Relaxed point defects in Ho6Ni13Ga3 (Cmcm)

Each is one defect in a periodic cell, named by the atoms that it adds and removes. Nearby atoms may have rearranged, and its site needn't be the most stable one. Unless it was free, the lattice is the bulk crystal's, which may come from another functional.

One interstitial C atom (CGa6Ho12Ni26, net moment 1.4 μB), relaxed in r2SCAN with the lattice free:
45
Lattice="-6.1965 -6.1713 0 -6.1965 6.1713 0 -12.3929 0 -8.7494" pbc="T T T"
Ho -18.558 3.149 -8.353
Ni -22.671 -1.015 -8.001
Ni -14.445 -1.015 -8.001
Ni -20.638 1.008 -7.962
Ni -16.479 1.008 -7.962
Ni -14.403 -3.09 -6.546
Ho -16.804 -1.351 -6.546
Ni -12.362 -1.045 -6.546
Ni -18.558 1.083 -6.546
Ho -14.072 1.281 -6.546
Ho -10.651 1.281 -6.546
Ni -16.517 3.081 -6.546
C -12.362 3.07 -6.546
Ho -14.116 4.82 -6.546
Ni -14.442 -5.164 -5.131
Ni -14.445 -1.015 -5.092
Ni -10.278 -1.015 -5.092
Ni -16.479 1.008 -5.131
Ho -12.362 -3.023 -4.74
Ga -12.362 -6.123 -4.324
Ga -9.306 -3.089 -4.324
Ni -12.362 -0.053 -4.325
Ga -9.222 3.082 -4.324
Ho -12.362 3.024 -4.076
Ni -8.242 -1.01 -3.603
Ni -14.433 1.011 -3.625
Ni -10.291 1.011 -3.625
Ni -10.285 5.161 -3.603
Ho -10.528 -4.893 -2.172
Ni -8.186 -3.064 -2.172
Ho -14.126 -1.224 -2.172
Ho -10.597 -1.224 -2.172
Ni -6.165 -1.095 -2.172
Ni -12.362 1.046 -2.172
Ho -8 1.278 -2.172
Ni -10.341 3.108 -2.172
Ni -8.242 -1.01 -0.74
Ni -4.089 -1.01 -0.74
Ni -10.291 1.011 -0.718
Ni -2.04 1.011 -0.718
Ho -6.165 -3.147 -0.267
Ga -9.306 -3.089 -0.019
Ni -12.362 -0.053 -0.019
Ga -6.165 0.048 -0.02
Ga -9.222 3.082 -0.019
